Relaxed structures: P63/m Nb3Se4(10-10) on P4/mmm TiAlN2(001) [rock salt (100)]

3 cells of Nb3Se4(10-10) on 12 of TiAlN2(001), with [1-21-3] along [230]; the film is strained by +2.5% and −4.5% in the plane and +0.8% along its normal. The learned potential PET-MAD placed the film on the substrate, for up to three pairs of terminations. DFT then relaxed up to 6 Å on each side of the interface, with the rest of the substrate held and the rest of the film rigid, and the same atoms of each slab alone.

The interface (36 Al, 72 N, 36 Nb, 48 Se and 36 Ti atoms), relaxed in r2SCAN+rVV10:
228
Lattice="5.8468 8.7701 0 -5.8468 8.7701 0 0 0 43.2" pbc="T T F"
N -1.466 4.386 7.281
N 1.457 4.386 7.281
N -4.39 7.309 7.281
N -1.466 7.309 7.281
N 1.457 7.309 7.281
N 4.38 7.309 7.281
N -4.39 10.232 7.281
N -1.466 10.232 7.281
N 1.457 10.232 7.281
N 4.38 10.232 7.281
N -1.466 13.156 7.281
N 1.457 13.156 7.281
Al 0 0.003 7.368
Al 0 2.926 7.368
Al -2.924 5.849 7.368
Al 0 5.849 7.368
Al 2.923 5.849 7.368
Al -2.924 8.773 7.368
Al 0 8.773 7.368
Al 2.923 8.773 7.368
Al -2.924 11.696 7.368
Al 0 11.696 7.368
Al 2.923 11.696 7.368
Al 0 14.619 7.368
N -0.001 0 9.446
N -0.001 2.923 9.446
Ti -1.462 4.385 9.44
Ti 1.461 4.385 9.44
N -2.924 5.846 9.446
N -0.001 5.846 9.446
N 2.923 5.846 9.446
Ti -4.386 7.308 9.44
Ti -1.462 7.308 9.44
Ti 1.461 7.308 9.44
Ti 4.385 7.308 9.44
N -2.924 8.77 9.446
N -0.001 8.77 9.446
N 2.923 8.77 9.446
Ti -4.386 10.232 9.44
Ti -1.462 10.232 9.44
Ti 1.461 10.232 9.44
Ti 4.385 10.232 9.44
N -2.924 11.693 9.446
N -0.001 11.693 9.446
N 2.923 11.693 9.446
Ti -1.462 13.155 9.44
Ti 1.461 13.155 9.44
N -0.001 14.617 9.446
Al 0 0 11.524
Al 0 2.923 11.524
N -1.462 4.385 11.524
N 1.462 4.385 11.524
Al -2.923 5.847 11.524
Al 0 5.847 11.524
Al 2.923 5.847 11.524
N -4.385 7.308 11.524
N -1.462 7.308 11.524
N 1.462 7.308 11.524
N 4.385 7.308 11.524
Al -2.923 8.77 11.524
Al 0 8.77 11.524
Al 2.923 8.77 11.524
N -4.385 10.232 11.524
N -1.462 10.232 11.524
N 1.462 10.232 11.524
N 4.385 10.232 11.524
Al -2.923 11.694 11.524
Al 0 11.693 11.524
Al 2.923 11.694 11.524
N -1.462 13.155 11.524
N 1.462 13.155 11.524
Al 0 14.617 11.524
N -0.002 0.001 13.606
N 0.002 2.925 13.606
Ti -1.463 4.391 13.628
Ti 1.463 4.386 13.624
N -2.927 5.845 13.612
N -0.002 5.846 13.606
N 2.923 5.847 13.598
Ti -4.38 7.309 13.629
Ti -1.453 7.313 13.629
Ti 1.454 7.308 13.608
Ti 4.382 7.303 13.613
N -2.921 8.771 13.611
N 0.001 8.77 13.6
N 2.921 8.774 13.611
Ti -4.38 10.235 13.632
Ti -1.451 10.227 13.626
Ti 1.446 10.236 13.613
Ti 4.381 10.239 13.623
N -2.923 11.689 13.609
N -0.004 11.692 13.597
N 2.917 11.694 13.607
Ti -1.464 13.148 13.616
Ti 1.451 13.146 13.622
N 0 14.616 13.602
Al -0.005 2.931 15.711
N -1.465 4.392 15.704
N 1.461 4.393 15.713
Al -2.947 5.83 15.715
Al 0.02 5.858 15.716
Al 2.918 5.872 15.73
N -4.365 7.316 15.71
N -1.455 7.317 15.728
N 1.452 7.302 15.693
N 4.389 7.299 15.682
Al -2.898 8.769 15.722
Al 2.909 8.76 15.708
Al 5.814 8.761 15.706
N -4.382 10.232 15.709
N -1.448 10.22 15.732
N 1.434 10.234 15.715
N 4.4 10.262 15.697
Al -2.908 11.697 15.73
Al 2.867 11.679 15.729
N -1.476 13.143 15.681
N 1.447 13.154 15.709
Al -0.016 14.606 15.7
Al 0.039 8.783 15.77
Al 0.006 11.676 15.781
N 2.96 8.771 17.609
N 0.002 0.029 17.69
Ti -1.481 4.386 17.732
N -0.024 5.815 17.714
N 2.929 5.854 17.747
Ti -4.388 10.23 17.743
N -2.944 11.666 17.725
N 2.911 11.724 17.689
N -0.005 14.626 17.654
N -0.013 2.915 17.787
N -2.932 5.844 17.762
Ti -4.402 7.307 17.754
Ti -1.467 7.261 17.802
N 0.017 8.743 17.816
N -2.935 8.757 17.785
Ti 4.361 10.228 17.793
N -0.025 11.704 17.798
Ti -1.489 13.203 17.775
Ti 1.436 4.358 17.851
Ti 1.454 7.265 17.881
Ti 4.396 7.318 17.923
Ti -1.451 10.133 17.881
Ti 1.431 13.19 17.932
Ti 1.502 10.229 18.008
Nb 2.893 5.886 20.005
Nb -0.879 11.787 20.001
Nb 0.749 8.733 20.079
Se 2.945 10.134 20.361
Se 1.253 13.21 20.533
Se -0.87 16.109 20.462
Se 0.732 6.474 21.304
Se -1.333 9.545 21.273
Se -3.067 12.411 21.276
Nb -0.927 13.893 21.827
Nb 2.853 8.031 21.852
Nb 0.961 10.954 21.857
Se 4.684 9.428 23.358
Se 2.77 12.333 23.375
Se 0.818 15.292 23.38
Se 0.225 3.963 23.848
Se 3.336 6.158 23.763
Se -1.718 6.905 23.843
Se 1.35 9.084 23.781
Se -0.566 12.024 23.78
Se -3.694 9.825 23.856
Nb 0.763 6.452 24.221
Nb -1.215 9.412 24.233
Nb -3.137 12.313 24.224
Nb -1.625 2.439 25.175
Nb -3.574 5.372 25.169
Nb -5.541 8.315 25.171
Nb 3.39 8.41 25.38
Nb 1.441 11.333 25.38
Nb -0.508 14.257 25.38
Nb 0.992 4.406 26.32
Nb -0.957 7.33 26.32
Nb -2.906 10.253 26.32
Se 1.53 6.912 26.679
Se -0.418 9.835 26.679
Se -2.367 12.758 26.679
Se 0.372 1.77 26.767
Se -1.577 4.694 26.767
Se -3.526 7.617 26.767
Se 4.859 7.29 27.189
Se 2.91 10.213 27.189
Se 0.961 13.137 27.189
Nb -1.121 2.84 28.742
Nb -3.07 5.763 28.742
Nb -5.018 8.687 28.742
Se 0.964 4.34 29.144
Se -0.985 7.263 29.144
Se -2.934 10.186 29.144
Se 4.677 9.448 30.186
Se 2.728 12.371 30.186
Se 0.78 15.295 30.186
Nb 0.915 2.179 30.59
Nb -1.034 5.102 30.59
Nb -2.983 8.026 30.59
Se 0.72 6.458 32.237
Se -1.229 9.381 32.237
Se -3.178 12.305 32.237
Se 4.004 6.817 32.5
Se 2.056 9.741 32.5
Se 0.107 12.664 32.5
Se -0.642 3.211 32.554
Se -2.591 6.134 32.554
Se -4.54 9.058 32.554
Nb 4.572 9.33 32.91
Nb 2.623 12.253 32.91
Nb 0.674 15.176 32.91
Nb 2.19 5.34 34.044
Nb 0.241 8.263 34.044
Nb -1.708 11.187 34.044
Nb 1.323 2.496 34.189
Nb -0.626 5.419 34.189
Nb -2.574 8.343 34.189
Nb 4.701 7.232 34.895
Nb 2.752 10.155 34.895
Nb 0.803 13.079 34.895
Se 5.214 9.713 35.455
Se 3.265 12.637 35.455
Se 1.316 15.56 35.455
Se 2.255 7.625 35.707
Se 0.306 10.549 35.707
Se -1.643 13.472 35.707
Se 0.841 4.29 35.972
Se -1.108 7.214 35.972
Se -3.057 10.137 35.972

The strained slab of P63/m Nb3Se4(10-10) alone (36 Nb and 48 Se atoms), relaxed in r2SCAN+rVV10:
84
Lattice="5.8468 8.7701 0 -5.8468 8.7701 0 0 0 30.24" pbc="T T F"
Nb 2.817 5.871 7.154
Nb 0.868 8.795 7.154
Nb -1.081 11.718 7.154
Se 2.911 10.201 7.302
Se 0.962 13.125 7.302
Se -0.987 16.048 7.302
Se 0.704 6.557 8.435
Se -1.245 9.481 8.435
Se -3.194 12.404 8.434
Nb 2.865 8.058 8.811
Nb 0.916 10.982 8.811
Nb -1.033 13.905 8.811
Se 4.663 9.443 10.422
Se 2.714 12.366 10.422
Se 0.765 15.29 10.422
Se 3.29 6.185 10.848
Se 1.341 9.109 10.848
Se -0.608 12.032 10.848
Se 0.187 3.99 10.929
Se -1.763 6.913 10.929
Se -3.712 9.837 10.929
Nb 0.718 6.484 11.313
Nb -1.231 9.407 11.313
Nb -3.179 12.33 11.313
Nb 4.179 11.243 12.228
Nb 2.23 14.166 12.228
Nb 0.281 17.089 12.228
Nb 3.353 8.434 12.456
Nb 1.405 11.358 12.456
Nb -0.544 14.281 12.456
Nb 0.956 4.431 13.396
Nb -0.993 7.354 13.396
Nb -2.942 10.278 13.396
Se 0.335 1.795 13.843
Se -1.613 4.718 13.843
Se 1.494 6.936 13.755
Se -3.562 7.641 13.843
Se -0.455 9.86 13.755
Se -2.404 12.783 13.755
Se 4.822 7.314 14.265
Se 2.873 10.238 14.265
Se 0.924 13.161 14.265
Nb -1.157 2.864 15.818
Nb -3.106 5.788 15.818
Nb -5.055 8.711 15.818
Se 0.927 4.364 16.22
Se -1.021 7.287 16.22
Se -2.97 10.211 16.22
Se 4.641 9.472 17.262
Se 2.692 12.396 17.262
Se 0.743 15.319 17.262
Nb 0.879 2.203 17.666
Nb -1.07 5.127 17.666
Nb -3.019 8.05 17.666
Se 0.683 6.482 19.313
Se -1.266 9.406 19.313
Se -3.215 12.329 19.313
Se -0.678 3.235 19.63
Se -2.627 6.159 19.63
Se 3.968 6.842 19.576
Se -4.576 9.082 19.63
Se 2.019 9.765 19.576
Se 0.07 12.688 19.576
Nb 4.536 9.354 19.986
Nb 2.587 12.277 19.986
Nb 0.638 15.201 19.986
Nb 2.154 5.364 21.12
Nb 0.205 8.288 21.12
Nb -1.744 11.211 21.12
Nb 1.287 2.521 21.265
Nb -0.662 5.444 21.265
Nb -2.611 8.367 21.265
Nb 4.665 7.256 21.971
Nb 2.716 10.18 21.971
Nb 0.767 13.103 21.971
Se 5.178 9.738 22.531
Se 3.229 12.661 22.531
Se 1.28 15.584 22.531
Se 2.219 7.65 22.783
Se 0.27 10.573 22.783
Se -1.679 13.497 22.783
Se 0.805 4.315 23.048
Se -1.144 7.238 23.048
Se -3.093 10.162 23.048

The interface (36 Al, 72 N, 36 Nb, 48 Se and 36 Ti atoms), relaxed in r2SCAN+rVV10:
228
Lattice="5.8468 8.7701 0 -5.8468 8.7701 0 0 0 43.2" pbc="T T F"
N -0.005 2.923 7.317
N -2.929 5.846 7.317
N -0.005 5.846 7.317
N 2.918 5.846 7.317
N -2.929 8.77 7.317
N -0.005 8.77 7.317
N 2.918 8.77 7.317
N 5.842 8.77 7.317
N -2.929 11.693 7.317
N -0.005 11.693 7.317
N 2.918 11.693 7.317
N -0.005 14.616 7.317
Ti -1.467 4.384 7.367
Ti 1.457 4.384 7.367
Ti -4.39 7.307 7.367
Ti -1.467 7.307 7.367
Ti 1.457 7.307 7.367
Ti 4.38 7.307 7.367
Ti -4.39 10.23 7.367
Ti -1.467 10.23 7.367
Ti 1.457 10.23 7.367
Ti 4.38 10.23 7.367
Ti -1.467 13.154 7.367
Ti 1.457 13.154 7.367
Al 0 0 9.374
Al 0 2.924 9.374
N -1.463 4.385 9.375
N 1.46 4.385 9.375
Al -2.923 5.847 9.374
Al 0 5.847 9.374
Al 2.924 5.847 9.374
N -4.386 7.309 9.375
N -1.463 7.309 9.375
N 1.46 7.309 9.375
N 4.384 7.309 9.375
Al -2.923 8.77 9.374
Al 0 8.77 9.374
Al 2.924 8.77 9.374
N -4.386 10.232 9.375
N -1.463 10.232 9.375
N 1.461 10.232 9.375
N 4.384 10.232 9.375
Al -2.923 11.694 9.374
Al 0 11.694 9.374
Al 2.924 11.694 9.374
N -1.463 13.155 9.375
N 1.46 13.155 9.375
Al 0 14.617 9.374
N 0 0 11.454
N 0 2.923 11.454
Ti -1.462 4.385 11.454
Ti 1.462 4.385 11.454
N -2.923 5.847 11.454
N 0 5.847 11.454
N 2.923 5.847 11.454
Ti -4.385 7.308 11.454
Ti -1.462 7.308 11.454
Ti 1.462 7.308 11.454
Ti 4.385 7.308 11.454
N -2.923 8.77 11.454
N 0 8.77 11.454
N 2.923 8.77 11.454
Ti -4.385 10.232 11.454
Ti -1.462 10.232 11.454
Ti 1.462 10.232 11.454
Ti 4.385 10.232 11.454
N -2.923 11.694 11.454
N 0 11.693 11.454
N 2.923 11.694 11.454
Ti -1.462 13.155 11.454
Ti 1.462 13.155 11.454
N 0 14.617 11.454
N -1.456 4.388 13.549
N -4.372 7.309 13.538
N 1.451 7.311 13.533
N 4.391 7.312 13.521
Al 2.909 8.768 13.549
N 1.457 10.23 13.527
N 4.393 10.238 13.531
Al -0.027 11.678 13.548
N -1.473 13.147 13.531
N 1.463 13.16 13.53
Al 0 14.611 13.543
Al 0.02 2.931 13.577
N 1.456 4.374 13.563
Al -0.001 5.85 13.576
Al 2.911 5.835 13.552
Al -2.909 5.851 13.573
N -1.462 7.31 13.566
Al -5.832 8.777 13.559
Al -2.908 8.783 13.583
Al -0.015 8.768 13.573
N -4.374 10.238 13.568
N -1.477 10.226 13.563
Al -2.927 11.683 13.583
Al 2.923 11.699 13.553
N -2.927 5.827 15.642
N 2.929 5.858 15.562
Ti -4.381 7.297 15.638
Ti 4.37 7.288 15.613
N 0.009 8.776 15.648
N 2.924 8.784 15.592
Ti 4.38 10.22 15.615
Ti 1.414 10.251 15.643
N -0.021 11.695 15.566
N 2.921 11.688 15.587
Ti 1.427 13.118 15.627
N 0.003 14.615 15.595
N 0 17.531 15.594
N 0.004 2.91 15.669
Ti -1.444 4.383 15.687
Ti 1.48 4.417 15.733
N -0.005 5.85 15.654
Ti -1.446 7.323 15.729
Ti 1.463 7.309 15.681
N -2.923 8.763 15.677
Ti -4.364 10.228 15.74
N -2.925 11.7 15.727
Ti -1.463 13.159 15.662
Ti -1.446 10.234 15.79
Al -0.086 2.792 17.741
Al -2.99 5.739 17.69
N -4.41 7.225 17.742
N 1.558 7.38 17.682
N 4.427 7.354 17.727
Al 2.955 8.806 17.677
N 4.343 10.192 17.745
N 1.497 10.306 17.733
Al 2.896 11.668 17.673
N -1.428 13.263 17.73
Al 0.007 14.621 17.666
Al -0.025 17.483 17.697
N -1.537 4.284 17.756
N 1.435 4.46 17.771
Al 0.025 5.889 17.801
N -1.499 7.233 17.829
Al -2.974 8.642 17.782
N -4.486 10.1 17.813
N -1.435 10.223 17.817
Al -2.888 11.949 17.849
N 1.437 13.145 17.77
Al 0.16 8.887 17.926
Al 3 6 17.967
Al -0.004 11.766 18.038
Nb -2.841 10.282 19.914
Nb 0.95 4.41 19.987
Nb -1.136 7.27 20.033
Se 3.081 5.883 20.436
Se 1.011 8.725 20.409
Se -0.686 11.677 20.495
Se 0.825 2.169 21.231
Se -1.169 5.053 21.336
Se -3.201 8.039 21.284
Nb -2.856 12.395 21.738
Nb 0.943 6.562 21.775
Nb -1.01 9.475 21.824
Se 2.754 7.95 23.341
Se -1.124 13.798 23.35
Se 0.828 10.855 23.361
Se 1.405 4.675 23.728
Se -0.576 7.597 23.753
Se -2.522 10.557 23.751
Se 4.13 11.255 23.821
Se 2.187 14.195 23.825
Se 0.221 17.112 23.83
Nb 0.762 2.061 24.211
Nb -1.178 4.972 24.207
Nb -3.144 7.93 24.204
Nb 4.219 6.824 25.145
Nb 0.331 12.663 25.148
Nb 2.278 9.735 25.155
Nb 1.449 6.926 25.358
Nb -0.5 9.85 25.358
Nb -2.449 12.773 25.358
Nb -0.948 2.923 26.299
Nb -2.897 5.846 26.299
Nb -4.846 8.77 26.299
Se 1.539 2.505 26.658
Se -0.41 5.428 26.658
Se -2.359 8.351 26.658
Se 4.278 9.057 26.745
Se 2.329 11.98 26.745
Se 0.38 14.903 26.745
Se 2.918 5.806 27.168
Se 0.969 8.73 27.168
Se -0.98 11.653 27.168
Nb 4.735 7.203 28.72
Nb 2.786 10.126 28.72
Nb 0.837 13.05 28.72
Se -0.977 2.856 29.123
Se -2.926 5.779 29.123
Se -4.875 8.703 29.123
Se 2.737 7.964 30.164
Se 0.788 10.888 30.164
Se -1.161 13.811 30.164
Nb 4.821 9.465 30.568
Nb 2.872 12.389 30.568
Nb 0.923 15.312 30.568
Se 0.728 2.051 32.215
Se -1.221 4.974 32.215
Se -3.17 7.897 32.215
Se 2.064 5.334 32.478
Se 0.115 8.257 32.478
Se 3.264 10.497 32.532
Se -1.834 11.18 32.478
Se 1.315 13.421 32.532
Se -0.633 16.344 32.532
Nb 2.632 7.846 32.889
Nb 0.683 10.769 32.889
Nb -1.266 13.693 32.889
Nb 0.25 3.856 34.022
Nb -1.699 6.78 34.022
Nb -3.648 9.703 34.022
Nb -0.617 1.012 34.167
Nb -2.566 3.936 34.167
Nb -4.515 6.859 34.167
Nb 2.76 5.748 34.873
Nb 0.811 8.672 34.873
Nb -1.138 11.595 34.873
Se 3.274 8.23 35.433
Se 1.325 11.153 35.433
Se -0.624 14.076 35.433
Se 0.315 6.142 35.685
Se -1.634 9.065 35.685
Se -3.583 11.989 35.685
Se -1.1 2.807 35.951
Se -3.049 5.73 35.951
Se -4.998 8.653 35.951

The interface (36 Al, 72 N, 36 Nb, 48 Se and 36 Ti atoms), relaxed in r2SCAN+rVV10:
228
Lattice="5.8468 8.7701 0 -5.8468 8.7701 0 0 0 43.2" pbc="T T F"
N -1.466 4.386 7.179
N 1.457 4.386 7.179
N -4.39 7.309 7.179
N -1.466 7.309 7.179
N 1.457 7.309 7.179
N 4.38 7.309 7.179
N -4.39 10.232 7.179
N -1.466 10.232 7.179
N 1.457 10.232 7.179
N 4.38 10.232 7.179
N -1.466 13.156 7.179
N 1.457 13.156 7.179
Al 0 0.003 7.266
Al 0 2.926 7.266
Al -2.924 5.849 7.266
Al 0 5.849 7.266
Al 2.923 5.849 7.266
Al -2.924 8.773 7.266
Al 0 8.773 7.266
Al 2.923 8.773 7.266
Al -2.924 11.696 7.266
Al 0 11.696 7.266
Al 2.923 11.696 7.266
Al 0 14.619 7.266
N -0.001 0 9.344
N -0.001 2.923 9.344
Ti -1.462 4.385 9.338
Ti 1.461 4.385 9.338
N -2.924 5.846 9.344
N -0.001 5.846 9.344
N 2.923 5.846 9.344
Ti -4.386 7.308 9.338
Ti -1.462 7.308 9.338
Ti 1.461 7.308 9.338
Ti 4.385 7.308 9.338
N -2.924 8.77 9.344
N -0.001 8.77 9.344
N 2.923 8.77 9.344
Ti -4.386 10.232 9.338
Ti -1.462 10.232 9.338
Ti 1.461 10.232 9.338
Ti 4.385 10.232 9.338
N -2.924 11.693 9.344
N -0.001 11.693 9.344
N 2.923 11.693 9.344
Ti -1.462 13.155 9.338
Ti 1.461 13.155 9.338
N -0.001 14.617 9.344
Al 0 0 11.422
Al 0 2.923 11.422
N -1.462 4.385 11.422
N 1.462 4.385 11.422
Al -2.923 5.847 11.422
Al 0 5.847 11.422
Al 2.923 5.847 11.422
N -4.385 7.308 11.422
N -1.462 7.308 11.422
N 1.462 7.308 11.422
N 4.385 7.308 11.422
Al -2.923 8.77 11.422
Al 0 8.77 11.422
Al 2.923 8.77 11.422
N -4.385 10.232 11.422
N -1.462 10.232 11.422
N 1.462 10.232 11.422
N 4.385 10.232 11.422
Al -2.923 11.694 11.422
Al 0 11.693 11.422
Al 2.923 11.694 11.422
N -1.462 13.155 11.422
N 1.462 13.155 11.422
Al 0 14.617 11.422
N -0.002 0.001 13.502
N 0.001 2.925 13.503
Ti -1.467 4.384 13.535
Ti 1.464 4.39 13.533
N -2.925 5.847 13.5
N -0.003 5.846 13.503
N 2.922 5.846 13.496
Ti -4.382 7.311 13.529
Ti -1.459 7.315 13.537
Ti 1.459 7.311 13.532
Ti 4.38 7.303 13.53
N -2.922 8.773 13.497
N 0 8.773 13.494
N 2.925 8.772 13.498
Ti -4.379 10.234 13.543
Ti -1.46 10.232 13.519
Ti 1.459 10.23 13.518
Ti 4.381 10.236 13.537
N -2.924 11.693 13.501
N -0.002 11.691 13.497
N 2.92 11.692 13.496
Ti 1.458 13.147 13.535
Ti -1.462 13.153 13.532
N 0.001 14.616 13.5
Al -0.001 2.94 15.632
N -1.472 4.388 15.598
N 1.461 4.394 15.615
Al -2.933 5.843 15.619
Al -0.002 5.844 15.624
Al 2.925 5.843 15.628
N -4.379 7.311 15.585
N -1.459 7.313 15.611
N 1.464 7.308 15.599
N 4.381 7.301 15.598
Al 2.913 8.79 15.643
Al 5.839 8.757 15.622
N -4.38 10.235 15.615
N -1.459 10.229 15.603
N 1.458 10.227 15.599
N 4.387 10.241 15.603
N -1.474 13.158 15.603
N 1.454 13.152 15.612
Al -0.005 14.614 15.623
Al -2.895 8.797 15.654
Al 0 8.82 15.66
Al -0.001 11.648 15.656
Al -2.902 11.684 15.654
Al 2.888 11.666 15.66
N 0.001 2.951 17.595
N 2.918 5.848 17.618
N -2.933 5.857 17.59
N -0.01 5.853 17.619
N -2.91 8.786 17.636
N 0.004 8.765 17.623
N 2.94 8.77 17.593
N -2.928 11.694 17.614
N -0.014 11.676 17.593
N 2.899 11.671 17.628
N -0.001 14.624 17.603
N -0.001 17.525 17.578
Ti -1.482 4.39 17.727
Ti -4.388 7.299 17.714
Ti -1.46 7.309 17.712
Ti 1.447 7.292 17.681
Ti -4.388 10.248 17.723
Ti 4.391 10.224 17.742
Ti -1.437 13.163 17.718
Ti 1.469 4.41 17.791
Ti 4.371 7.287 17.781
Ti 1.444 13.146 17.756
Ti -1.455 10.247 17.997
Ti 1.434 10.194 17.99
Se -0.306 1.518 20.217
Se -2.134 4.465 20.265
Se -4.164 7.337 20.26
Se 4.207 6.946 20.426
Se 0.352 12.845 20.396
Se 1.237 4.832 20.532
Se -0.744 7.758 20.53
Se 2.249 9.889 20.455
Se -2.698 10.678 20.543
Nb 1.722 7.333 21.138
Nb -0.211 10.249 21.088
Nb -2.147 13.148 21.121
Nb -0.71 3.283 22.015
Nb -2.671 6.229 22.006
Nb -4.661 9.141 21.981
Nb 2.329 12.131 22.149
Nb 4.24 9.205 22.159
Nb 0.353 15.043 22.151
Nb 1.898 5.202 23.135
Nb -0.072 8.148 23.134
Nb -1.999 11.057 23.123
Se 0.492 10.647 23.538
Se 1.282 2.575 23.571
Se -0.666 5.515 23.571
Se 2.427 7.713 23.561
Se -2.642 8.44 23.564
Se -1.452 13.558 23.556
Se 1.839 13.935 23.95
Se 3.78 11.012 23.961
Se -0.123 16.859 23.952
Nb -0.266 3.634 25.526
Nb -2.215 6.557 25.526
Nb -4.164 9.48 25.526
Se 1.818 5.133 25.929
Se -0.131 8.057 25.929
Se -2.079 10.98 25.929
Se -0.315 1.472 26.97
Se -2.264 4.395 26.97
Se -4.213 7.318 26.97
Nb 1.77 2.973 27.374
Nb -0.179 5.896 27.374
Nb -2.128 8.819 27.374
Se 1.64 7.292 28.925
Se -0.309 10.216 28.925
Se -2.258 13.139 28.925
Se 0.278 4.044 29.346
Se -1.671 6.968 29.346
Se -3.62 9.891 29.346
Se 4.968 7.671 29.436
Se 3.019 10.594 29.436
Se 1.07 13.518 29.436
Nb -0.34 1.405 29.794
Nb -2.289 4.328 29.794
Nb -4.238 7.252 29.794
Nb 3.108 6.174 30.734
Nb 1.159 9.098 30.734
Nb -0.79 12.021 30.734
Nb 0.341 6.308 30.95
Nb -1.608 9.232 30.95
Nb -3.556 12.155 30.95
Nb 3.798 11.061 31.876
Nb 1.849 13.984 31.876
Nb -0.1 16.908 31.876
Se 0.44 1.867 32.231
Se -1.509 4.79 32.231
Se -3.458 7.713 32.231
Se 3.175 8.426 32.335
Se 1.226 11.35 32.335
Se -0.723 14.273 32.335
Se 1.804 5.186 32.758
Se -0.145 8.109 32.758
Se -2.094 11.032 32.758
Nb 3.615 6.57 34.323
Nb 1.666 9.493 34.323
Nb -0.283 12.417 34.323
Se 3.824 10.991 34.719
Se 1.876 13.914 34.719
Se -0.073 16.838 34.719
Se 1.609 7.343 35.837
Se -0.34 10.266 35.837
Se -2.289 13.19 35.837
Nb 3.647 8.746 35.996
Nb 1.698 11.669 35.996
Nb -0.251 14.592 35.996

The strained slab of P63/m Nb3Se4(10-10) alone (36 Nb and 48 Se atoms), relaxed in r2SCAN+rVV10:
84
Lattice="5.8468 8.7701 0 -5.8468 8.7701 0 0 0 30.24" pbc="T T F"
Se -0.272 1.538 7.2
Se -2.221 4.461 7.2
Se -4.17 7.384 7.2
Se 4.187 6.987 7.469
Se 2.238 9.911 7.469
Se 0.289 12.834 7.469
Se 1.221 4.899 7.686
Se -0.728 7.822 7.686
Se -2.677 10.746 7.686
Nb 1.735 7.379 8.238
Nb -0.213 10.302 8.238
Nb -2.162 13.226 8.238
Nb -0.731 3.363 8.977
Nb -2.68 6.286 8.977
Nb -4.629 9.209 8.977
Nb 4.223 9.239 9.125
Nb 2.274 12.163 9.125
Nb 0.325 15.086 9.125
Nb 1.871 5.272 10.23
Nb -0.078 8.196 10.23
Nb -2.027 11.119 10.23
Se 1.236 2.629 10.602
Se -0.713 5.553 10.602
Se -2.661 8.476 10.602
Se 2.425 7.772 10.672
Se 0.476 10.695 10.672
Se -1.473 13.619 10.672
Se 3.773 11.066 10.931
Se 1.824 13.989 10.931
Se -0.125 16.913 10.931
Nb -0.328 3.659 12.579
Nb -2.277 6.582 12.579
Nb -4.226 9.505 12.579
Se 1.756 5.159 12.981
Se -0.193 8.082 12.981
Se -2.142 11.005 12.981
Se -0.377 1.497 14.022
Se -2.326 4.42 14.022
Se -4.275 7.343 14.022
Nb 1.707 2.998 14.426
Nb -0.242 5.921 14.426
Nb -2.191 8.845 14.426
Se 1.578 7.317 15.978
Se -0.371 10.241 15.978
Se -2.32 13.164 15.978
Se 0.216 4.069 16.398
Se -1.733 6.993 16.398
Se -3.682 9.916 16.398
Se 4.905 7.696 16.488
Se 2.956 10.619 16.488
Se 1.008 13.543 16.488
Nb -0.402 1.43 16.846
Nb -2.351 4.353 16.846
Nb -4.3 7.277 16.846
Nb 3.045 6.199 17.787
Nb 1.096 9.123 17.787
Nb -0.853 12.046 17.787
Nb 2.228 3.41 18.002
Nb 0.279 6.333 18.002
Nb -1.67 9.257 18.002
Nb 3.735 11.086 18.928
Nb 1.786 14.009 18.928
Nb -0.163 16.933 18.928
Se 0.377 1.892 19.283
Se -1.572 4.815 19.283
Se -3.521 7.738 19.283
Se 3.112 8.451 19.387
Se 1.163 11.375 19.387
Se -0.785 14.298 19.387
Se 1.741 5.211 19.811
Se -0.207 8.134 19.811
Se -2.156 11.057 19.811
Nb 3.553 6.595 21.375
Nb 1.604 9.519 21.375
Nb -0.345 12.442 21.375
Se 3.762 11.016 21.771
Se 1.813 13.939 21.771
Se -0.136 16.863 21.771
Se 1.546 7.368 22.89
Se -0.403 10.291 22.89
Se -2.352 13.215 22.89
Nb 3.585 8.771 23.048
Nb 1.636 11.694 23.048
Nb -0.313 14.617 23.048
